Relaxed surfaces of ScPtCu2 (Pmmn)

Miller indices refer to the conventional cell with roughly a = 5.4 Å, b = 4.5 Å, c = 4.8 Å. A slab's termination, or an adsorbate's site, needn't be the most stable one. Unless it was free, the lattice is the bulk crystal's, which may come from another functional.

A (201) slab (20 Cu, 10 Pt and 10 Sc atoms), relaxed in r2SCAN:
40
Lattice="4.5128 0 0 0 11.0757 0 0 0 25.0938" pbc="T T F"
Pt 2.256 1.387 7.52
Sc 2.256 7.037 7.586
Cu 2.256 4.129 7.724
Cu 2.256 9.843 7.728
Sc 0 2.637 8.165
Cu 0 5.422 8.24
Pt 0 8.449 8.231
Cu 0 10.982 8.231
Pt 2.256 5.627 9.771
Sc 2.256 0.291 9.892
Cu 2.256 3.001 9.945
Cu 2.256 8.493 9.894
Sc 0 6.998 10.486
Cu 0 4.247 10.57
Cu 0 9.777 10.557
Pt 0 1.668 10.655
Pt 2.256 9.86 12.117
Cu 2.256 1.691 12.222
Sc 2.256 4.538 12.231
Cu 2.256 7.263 12.188
Sc 0 0.156 12.863
Cu 0 3.002 12.872
Cu 0 8.506 12.906
Pt 0 5.909 12.977
Pt 2.256 3.025 14.439
Cu 2.256 0.446 14.524
Cu 2.256 5.992 14.537
Sc 2.256 8.771 14.608
Cu 0 1.693 15.149
Sc 0 4.403 15.202
Cu 0 7.276 15.2
Pt 0 10.142 15.323
Sc 2.256 2.057 16.929
Cu 2.256 4.787 16.863
Pt 2.256 7.32 16.863
Cu 2.256 10.347 16.853
Cu 0 0.564 17.37
Cu 0 5.926 17.366
Sc 0 8.732 17.508
Pt 0 3.306 17.574

A (010) slab (12 Cu, 6 Pt and 6 Sc atoms), relaxed in r2SCAN:
24
Lattice="4.8579 0 0 0 5.3175 0 0 0 26.1821" pbc="T T F"
Sc 3.09 0 7.405
Cu 0.7 1.427 7.544
Pt 3.148 2.659 7.532
Cu 0.7 3.891 7.544
Pt 1.589 0 9.692
Cu 4.134 1.298 9.695
Cu 4.134 4.02 9.695
Sc 1.751 2.659 9.764
Sc 3.134 0 11.943
Cu 0.734 1.339 11.961
Pt 3.339 2.659 11.989
Cu 0.734 3.978 11.961
Pt 1.519 0 14.194
Cu 4.124 1.32 14.221
Sc 1.724 2.659 14.239
Cu 4.124 3.998 14.221
Sc 3.106 0 16.418
Cu 0.723 1.361 16.487
Pt 3.269 2.659 16.49
Cu 0.723 3.956 16.487
Pt 1.71 0 18.65
Cu 4.158 1.232 18.638
Cu 4.158 4.086 18.638
Sc 1.768 2.659 18.777

A (211) slab (20 Cu, 10 Pt and 10 Sc atoms), relaxed in r2SCAN:
40
Lattice="6.6306 0 0 -0.4876 8.4854 0 0 0 23.6379" pbc="T T F"
Cu 0.627 2.097 7.521
Sc 5.276 4.127 7.515
Pt 1.89 8.354 7.629
Cu 3.483 6.309 7.671
Pt 2.661 3.712 7.833
Sc 5.894 7.989 7.84
Cu 4.422 1.603 7.926
Cu 1.072 5.823 8.001
Pt 5.49 5.835 9.477
Cu 3.618 8.013 9.54
Sc 2.255 1.664 9.581
Cu 0.493 3.798 9.553
Pt 6.172 1.231 9.822
Cu 4.576 3.279 10.026
Sc 2.817 5.301 10.005
Cu 0.965 7.509 9.985
Cu 4.097 1.233 11.61
Cu 0.477 5.423 11.574
Sc 5.351 7.62 11.574
Pt 2.42 3.235 11.714
Pt 2.675 7.139 11.924
Cu 1.485 0.656 12.028
Sc 6.375 2.754 12.063
Cu 4.618 4.952 12.064
Sc 2.277 5.074 13.633
Cu 0.519 7.096 13.612
Cu 4.129 2.866 13.653
Pt 6.041 0.658 13.816
Sc 3.327 0.225 14.057
Cu 1.477 2.362 14.098
Cu 4.601 6.577 14.085
Pt 6.235 4.539 14.161
Cu 4.023 4.552 15.637
Cu 1.161 0.287 15.712
Sc 5.831 2.386 15.798
Pt 2.434 6.663 15.805
Pt 3.205 2.021 16.009
Cu 1.612 4.065 15.967
Sc -0.181 6.248 16.123
Cu 4.468 8.277 16.117

A (012) slab (20 Cu, 10 Pt and 10 Sc atoms), relaxed in r2SCAN:
40
Lattice="5.3175 0 0 0 10.25 0 0 0 23.9719" pbc="T T F"
Sc 2.659 1.099 7.578
Pt 0 1.411 7.621
Cu 1.398 6.377 7.687
Cu 3.919 6.377 7.687
Sc 0 8.935 7.664
Cu 1.336 3.717 7.808
Cu 3.982 3.717 7.808
Pt 2.659 8.634 8.042
Pt 0 5.291 9.533
Cu 1.317 0.02 9.718
Cu 4.001 0.02 9.718
Sc 2.659 5.108 9.805
Sc 0 2.585 9.936
Cu 1.301 7.643 9.986
Cu 4.016 7.643 9.986
Pt 2.659 2.357 10.056
Pt 0 9.217 11.729
Cu 1.333 3.989 11.91
Cu 3.984 3.989 11.91
Sc 2.659 9.135 11.922
Sc 0 6.445 12.05
Cu 1.325 1.341 12.062
Cu 3.992 1.341 12.062
Pt 2.659 6.363 12.243
Pt 0 2.973 13.916
Sc 2.659 2.745 14.036
Cu 1.357 7.937 13.986
Cu 3.96 7.937 13.986
Sc 0 0.222 14.167
Cu 1.342 5.31 14.254
Cu 3.975 5.31 14.254
Pt 2.659 0.038 14.439
Pt 0 6.946 15.93
Cu 1.323 1.613 16.164
Cu 3.995 1.613 16.164
Sc 2.659 6.645 16.308
Cu 1.26 9.203 16.285
Cu 4.057 9.203 16.285
Pt 2.659 3.919 16.351
Sc 0 4.231 16.394

A (011) slab (16 Cu, 8 Pt and 8 Sc atoms), relaxed in r2SCAN:
32
Lattice="5.3175 0 0 0 6.6306 0 0 0 27.465" pbc="T T F"
Cu 1.306 5.271 7.652
Cu 4.011 5.271 7.652
Sc 0 1.044 8.338
Pt 2.659 0.525 8.665
Sc 2.659 3.181 9.029
Pt 0 3.564 9.004
Cu 1.322 5.594 10.183
Cu 3.995 5.594 10.183
Cu 1.304 1.554 10.757
Cu 4.013 1.554 10.757
Pt 2.659 3.699 11.787
Sc 0 3.813 11.757
Pt 0 6.522 12.336
Sc 2.659 6.404 12.455
Cu 1.352 2.062 13.408
Cu 3.965 2.062 13.408
Cu 1.307 4.641 14.057
Cu 4.011 4.641 14.057
Sc 0 0.299 15.01
Pt 2.659 0.182 15.129
Sc 2.659 2.89 15.708
Pt 0 3.004 15.678
Cu 1.354 5.149 16.708
Cu 3.963 5.149 16.708
Cu 1.336 1.11 17.282
Cu 3.981 1.11 17.282
Sc 0 3.522 18.436
Pt 2.659 3.139 18.461
Pt 0 6.179 18.8
Sc 2.659 5.659 19.127
Cu 1.353 1.433 19.813
Cu 3.965 1.433 19.813

A (101) slab (12 Cu, 6 Pt and 6 Sc atoms), relaxed in r2SCAN:
24
Lattice="4.5128 0 0 0 7.2024 0 0 0 24.8803" pbc="T T F"
Sc 2.256 6.306 7.546
Cu 0 4.67 7.745
Pt 0 0.246 8.542
Cu 2.256 1.687 8.512
Pt 2.256 4.199 8.992
Cu 0 2.682 9.3
Cu 2.256 6.977 10.148
Sc 0 5.347 10.202
Cu 0 0.807 11.133
Sc 2.256 2.491 11.074
Cu 2.256 5.084 11.939
Pt 0 3.567 12.205
Pt 2.256 0.374 12.675
Cu 0 6.059 12.942
Cu 2.256 3.134 13.747
Sc 0 1.45 13.806
Cu 0 4.166 14.733
Sc 2.256 5.796 14.678
Cu 2.256 1.259 15.58
Pt 0 6.945 15.888
Pt 2.256 3.695 16.339
Cu 0 2.254 16.368
Cu 2.256 6.474 17.135
Sc 0 4.837 17.335

A (023) slab (32 Cu, 16 Pt and 16 Sc atoms), relaxed in r2SCAN:
64
Lattice="5.3175 0 0 0 16.6639 0 0 0 25.2943" pbc="T T F"
Cu 1.306 16.321 7.673
Cu 4.011 16.321 7.673
Sc 0 2.138 7.884
Sc 2.659 4.482 8.1
Pt 2.659 1.748 8.246
Pt 0 4.797 8.16
Cu 1.344 7.03 8.647
Cu 3.973 7.03 8.647
Cu 1.396 9.604 8.806
Cu 3.921 9.604 8.806
Sc 0 12.161 9.104
Sc 2.659 14.417 9.325
Pt 0 14.816 9.292
Pt 2.659 11.733 9.503
Cu 1.339 0.417 10.034
Cu 3.979 0.417 10.034
Cu 1.323 3.124 10.098
Cu 3.994 3.124 10.098
Pt 0 8.37 10.545
Sc 0 5.635 10.617
Pt 2.659 5.401 10.717
Sc 2.659 8.164 10.816
Cu 1.271 10.633 11.337
Cu 4.046 10.633 11.337
Cu 1.288 13.217 11.365
Cu 4.029 13.217 11.365
Pt 0 1.755 11.908
Pt 2.659 15.499 11.917
Sc 0 15.633 11.925
Sc 2.659 1.674 12.104
Cu 1.321 4.089 12.546
Cu 3.996 4.089 12.546
Cu 1.338 6.745 12.748
Cu 3.98 6.745 12.748
Sc 0 9.16 13.19
Pt 2.659 9.079 13.387
Sc 2.659 11.865 13.37
Pt 0 11.999 13.377
Cu 1.371 14.282 13.929
Cu 3.947 14.282 13.929
Cu 1.387 0.201 13.957
Cu 3.93 0.201 13.957
Sc 0 2.67 14.479
Pt 0 5.433 14.577
Pt 2.659 2.464 14.749
Sc 2.659 5.2 14.677
Cu 1.335 7.711 15.196
Cu 3.982 7.711 15.196
Cu 1.32 10.418 15.26
Cu 3.998 10.418 15.26
Pt 0 15.765 15.792
Pt 2.659 12.682 16.003
Sc 0 13.081 15.969
Sc 2.659 15.337 16.19
Cu 1.262 1.231 16.488
Cu 4.055 1.231 16.488
Cu 1.315 3.804 16.648
Cu 4.003 3.804 16.648
Pt 0 9.086 17.048
Pt 2.659 6.037 17.135
Sc 0 6.353 17.194
Sc 2.659 8.697 17.411
Cu 1.352 11.177 17.621
Cu 3.965 11.177 17.621

A (312) slab (32 Cu, 16 Pt and 16 Sc atoms), relaxed in r2SCAN:
64
Lattice="8.4994 0 0 -2.0158 10.0498 0 0 0 25.7018" pbc="T T F"
Cu -0.042 9.869 7.602
Sc 7.965 1.134 7.796
Pt 6.221 8.535 8.034
Cu 3.751 9.527 8.245
Cu 4.11 7.096 8.383
Pt 1.57 8.012 8.353
Sc 1.867 5.384 8.471
Cu -0.624 6.479 8.75
Cu -0.277 3.787 8.824
Sc 5.679 4.73 8.936
Pt 5.863 1.968 9.183
Cu 3.757 0.535 9.277
Pt 1.392 1.756 9.355
Cu 3.516 3.098 9.431
Sc -0.476 8.989 9.942
Cu 5.387 9.874 10.164
Cu 5.799 7.246 10.257
Pt 3.529 5.514 10.491
Sc 3.082 8.257 10.522
Cu 1.412 4.023 10.845
Cu 0.978 6.629 10.802
Pt 7.34 5.149 10.95
Sc 7.738 2.393 11.039
Cu 5.137 3.451 11.338
Cu 5.422 0.775 11.504
Sc 2.784 1.7 11.731
Pt 1.017 9.022 12.125
Cu 0.563 0.113 12.235
Cu -1.08 7.54 12.329
Pt 4.925 8.667 12.423
Sc 5.248 5.948 12.562
Cu 3.002 4.341 12.837
Cu 2.651 6.925 12.865
Sc 0.405 5.318 13.14
Pt 0.728 2.599 13.279
Cu 6.733 3.726 13.372
Cu 7.106 1.103 13.467
Pt 4.637 2.244 13.577
Sc 2.869 9.566 13.971
Cu 2.247 0.442 14.198
Cu 0.516 7.815 14.364
Sc 6.415 8.873 14.663
Pt 6.813 6.117 14.752
Cu 4.675 4.637 14.9
Cu 4.242 7.243 14.857
Sc 2.571 3.01 15.179
Pt 2.124 5.752 15.21
Cu -0.145 4.021 15.445
Cu 0.267 1.393 15.537
Sc 6.13 2.277 15.76
Cu 2.138 8.168 16.271
Pt 4.261 9.51 16.346
Cu 3.912 0.682 16.425
Pt -0.21 9.299 16.519
Sc -0.026 6.536 16.766
Cu 5.93 7.48 16.877
Cu 6.278 4.787 16.952
Sc 3.787 5.882 17.23
Pt 4.084 3.255 17.349
Cu 1.543 4.17 17.319
Cu 1.903 1.74 17.457
Pt 7.931 2.731 17.668
Sc 8.203 0.083 17.905
Cu 5.696 1.397 18.099

A (321) slab (32 Cu, 16 Pt and 16 Sc atoms), relaxed in r2SCAN:
64
Lattice="8.4994 0 0 3.1569 10.2369 0 0 0 25.3273" pbc="T T F"
Sc 11.012 9.825 7.623
Cu 6.399 1.967 7.831
Cu 1.795 1.356 7.962
Pt 8.599 3.403 7.997
Pt 3.935 2.938 8.192
Cu 2.488 5.086 8.244
Sc 4.674 6.827 8.534
Cu 6.178 4.304 8.572
Sc 8.442 5.94 8.727
Cu 6.912 8.431 9.027
Cu 10.662 7.59 9.073
Pt 8.943 9.954 9.125
Pt 4.409 9.397 9.255
Cu 8.207 1.423 9.57
Cu 3.372 0.617 9.74
Sc 1.921 3.077 9.939
Sc 5.508 2.261 10.236
Cu 4.154 4.687 10.207
Cu 7.84 3.906 10.547
Pt 6.305 6.157 10.451
Pt 10.108 5.658 10.75
Cu 8.596 7.904 10.783
Cu 3.769 7.113 11.112
Sc 10.785 9.525 11.065
Sc 5.928 8.713 11.47
Cu 1.338 0.859 11.584
Cu 5.05 0.127 11.789
Pt 3.439 2.354 11.969
Pt 7.364 1.848 12.105
Cu 5.793 4.18 12.214
Cu 9.449 3.35 12.524
Sc 8.042 5.8 12.517
Sc 3.165 4.939 12.81
Cu 10.257 7.388 12.803
Cu 5.413 6.559 13.113
Pt 3.842 8.891 13.222
Pt 7.767 8.385 13.358
Cu 2.999 0.375 13.539
Cu 9.868 9.88 13.744
Sc 5.278 2.025 13.857
Cu 7.438 3.626 14.215
Sc 0.421 1.214 14.263
Cu 2.611 2.835 14.544
Pt 9.598 5.081 14.578
Cu 3.367 6.832 14.78
Pt 4.902 4.582 14.876
Cu 7.052 6.052 15.121
Sc 5.699 8.478 15.092
Sc 9.285 7.662 15.388
Cu 7.834 10.122 15.587
Cu 2.999 9.316 15.757
Pt 6.798 1.341 16.072
Pt 2.264 0.785 16.202
Cu 4.294 2.308 16.301
Cu 9.043 3.149 16.255
Sc 2.764 4.799 16.601
Sc 6.532 3.911 16.793
Cu 5.029 6.435 16.755
Cu 8.718 5.653 17.084
Pt 7.271 7.801 17.135
Pt 2.607 7.336 17.33
Cu 9.412 9.383 17.365
Cu 4.807 8.771 17.496
Sc 8.694 0.914 17.705

A (013) slab (28 Cu, 14 Pt and 14 Sc atoms), relaxed in r2SCAN:
56
Lattice="5.3175 0 0 0 14.3837 0 0 0 24.9781" pbc="T T F"
Cu 1.31 14.217 7.565
Cu 4.008 14.217 7.565
Sc 2.659 11.648 7.655
Pt 0 11.977 7.743
Sc 0 9.323 8.147
Cu 1.412 6.822 8.43
Cu 3.905 6.822 8.43
Pt 0 1.941 8.496
Cu 1.316 4.28 8.649
Cu 4.001 4.28 8.649
Pt 2.659 9.102 8.55
Sc 2.659 1.768 9.125
Sc 0 13.65 9.795
Pt 2.659 13.392 9.86
Cu 1.314 11 9.969
Cu 4.003 11 9.969
Pt 0 5.92 10.371
Cu 1.313 8.315 10.575
Cu 4.004 8.315 10.575
Sc 2.659 5.687 10.674
Sc 0 3.236 10.866
Cu 1.44 0.764 11.508
Cu 3.878 0.764 11.508
Pt 2.659 3.086 11.523
Cu 1.375 12.574 12.048
Cu 3.942 12.574 12.048
Pt 0 10.124 12.093
Sc 2.659 10.094 12.241
Sc 0 7.38 12.737
Cu 1.283 4.9 12.93
Cu 4.034 4.9 12.93
Pt 2.659 7.35 12.885
Pt 0 0.004 13.455
Cu 1.219 2.326 13.47
Cu 4.098 2.326 13.47
Sc 2.659 14.238 14.112
Sc 0 11.787 14.304
Cu 1.345 9.159 14.403
Cu 3.972 9.159 14.403
Pt 2.659 11.554 14.607
Cu 1.345 6.474 15.009
Cu 3.973 6.474 15.009
Pt 0 4.082 15.118
Sc 2.659 3.824 15.183
Sc 0 1.322 15.853
Cu 1.343 13.194 16.33
Cu 3.975 13.194 16.33
Pt 0 8.371 16.428
Pt 2.659 1.149 16.482
Cu 1.246 10.651 16.548
Cu 4.071 10.651 16.548
Sc 2.659 8.15 16.831
Pt 2.659 5.497 17.235
Sc 0 5.826 17.323
Cu 1.349 3.257 17.413
Cu 3.968 3.257 17.413

A (013) slab (44 Cu, 22 Pt and 22 Sc atoms), relaxed in r2SCAN:
88
Lattice="5.3175 0 0 0 14.3837 0 0 0 31.0747" pbc="T T F"
Sc 2.659 11.632 7.632
Cu 1.313 14.198 7.584
Cu 4.004 14.198 7.584
Pt 0 11.95 7.689
Sc 0 9.293 8.103
Cu 1.406 6.774 8.423
Cu 3.911 6.774 8.423
Pt 2.659 9.063 8.505
Pt 0 1.858 8.644
Cu 1.306 4.209 8.736
Cu 4.012 4.209 8.736
Sc 2.659 1.72 9.183
Sc 0 13.55 9.795
Cu 1.321 10.952 9.927
Cu 3.996 10.952 9.927
Pt 2.659 13.353 9.878
Pt 0 5.898 10.386
Cu 1.311 8.291 10.537
Cu 4.007 8.291 10.537
Sc 2.659 5.695 10.673
Sc 0 3.218 10.991
Cu 1.372 0.752 11.514
Cu 3.945 0.752 11.514
Pt 2.659 3.076 11.556
Pt 0 10.111 12.041
Cu 1.351 12.523 12.03
Cu 3.966 12.523 12.03
Sc 2.659 10.05 12.221
Sc 0 7.422 12.733
Cu 1.284 4.951 12.905
Cu 4.033 4.951 12.905
Pt 2.659 7.363 12.89
Cu 1.289 2.343 13.587
Cu 4.028 2.343 13.587
Pt 0 14.339 13.579
Sc 2.659 14.252 13.815
Sc 0 11.684 14.285
Cu 1.312 9.204 14.454
Cu 4.006 9.204 14.454
Pt 2.659 11.601 14.48
Cu 1.347 6.62 15.037
Cu 3.97 6.62 15.037
Pt 0 4.207 15.065
Sc 2.659 4.157 15.22
Sc 0 1.54 15.854
Pt 2.659 1.49 16.01
Cu 1.312 13.461 16.038
Cu 4.006 13.461 16.038
Pt 0 8.48 16.595
Cu 1.347 10.877 16.621
Cu 3.971 10.877 16.621
Sc 2.659 8.397 16.789
Sc 0 5.829 17.259
Cu 1.369 3.355 17.488
Cu 3.948 3.355 17.488
Pt 2.659 5.742 17.496
Cu 1.374 0.746 18.17
Cu 3.943 0.746 18.17
Pt 0 12.718 18.185
Sc 2.659 12.658 18.342
Sc 0 10.031 18.853
Cu 1.307 7.557 19.045
Cu 4.01 7.557 19.045
Pt 2.659 9.97 19.034
Pt 0 2.621 19.519
Cu 1.287 4.945 19.56
Cu 4.031 4.945 19.56
Sc 2.659 2.479 20.084
Sc 0 0.002 20.401
Cu 1.348 11.79 20.538
Cu 3.969 11.79 20.538
Pt 2.659 14.183 20.688
Cu 1.337 9.129 21.148
Cu 3.98 9.129 21.148
Pt 0 6.728 21.196
Sc 2.659 6.531 21.279
Sc 0 3.977 21.892
Cu 1.353 1.488 22.339
Cu 3.965 1.488 22.339
Pt 2.659 3.839 22.431
Pt 0 11.018 22.57
Cu 1.253 13.307 22.651
Cu 4.065 13.307 22.651
Sc 2.659 10.787 22.972
Pt 2.659 8.13 23.385
Sc 0 8.449 23.443
Cu 1.346 5.883 23.49
Cu 3.972 5.883 23.49

A (111) slab (16 Cu, 8 Pt and 8 Sc atoms), relaxed in r2SCAN:
32
Lattice="6.6306 0 0 3.0715 6.2616 0 0 0 25.556" pbc="T T F"
Cu 1.284 1.063 7.64
Pt 9.094 5.552 7.817
Sc 6.455 5.393 8.128
Cu 4.014 3.706 8.508
Cu 8.136 3.334 8.847
Sc 5.709 1.609 8.976
Pt 3.081 1.387 9.373
Cu 4.124 5.928 9.74
Pt 5.989 3.875 10.34
Cu 8.126 5.56 10.306
Cu 0.967 1.943 11.105
Sc 3.31 3.522 11.057
Cu 5.08 1.561 11.673
Sc 5.866 6.202 11.74
Pt 3.18 5.869 12.263
Cu 7.584 4.114 12.486
Cu 5.117 3.835 13.07
Pt 2.89 2.079 13.293
Sc 6.835 1.747 13.816
Cu 4.549 0.126 13.883
Sc 2.76 4.426 14.499
Cu 5.103 6.006 14.451
Pt 6.712 4.074 15.216
Cu 4.574 2.388 15.25
Cu 1.946 2.021 15.816
Pt 6.548 0.3 16.183
Sc 3.92 0.078 16.58
Cu 4.565 4.615 16.709
Cu 8.687 4.242 17.048
Sc 6.246 2.556 17.428
Pt 3.606 2.397 17.739
Cu 1.714 0.624 17.916

A (001) slab (12 Cu, 6 Pt and 6 Sc atoms), relaxed in r2SCAN:
24
Lattice="4.5128 0 0 0 5.3175 0 0 0 28.0148" pbc="T T F"
Cu 0 1.281 7.555
Cu 0 4.036 7.555
Pt 2.256 0 8.23
Sc 2.256 2.659 8.421
Sc 0 0 9.864
Pt 0 2.659 10.055
Cu 2.256 1.338 10.854
Cu 2.256 3.98 10.854
Cu 0 1.348 12.311
Cu 0 3.969 12.311
Pt 2.256 0 13.11
Sc 2.256 2.659 13.33
Sc 0 0 14.685
Pt 0 2.659 14.905
Cu 2.256 1.31 15.704
Cu 2.256 4.007 15.704
Cu 0 1.321 17.161
Cu 0 3.996 17.161
Pt 2.256 0 17.959
Sc 2.256 2.659 18.151
Sc 0 0 19.594
Pt 0 2.659 19.785
Cu 2.256 1.378 20.46
Cu 2.256 3.94 20.46
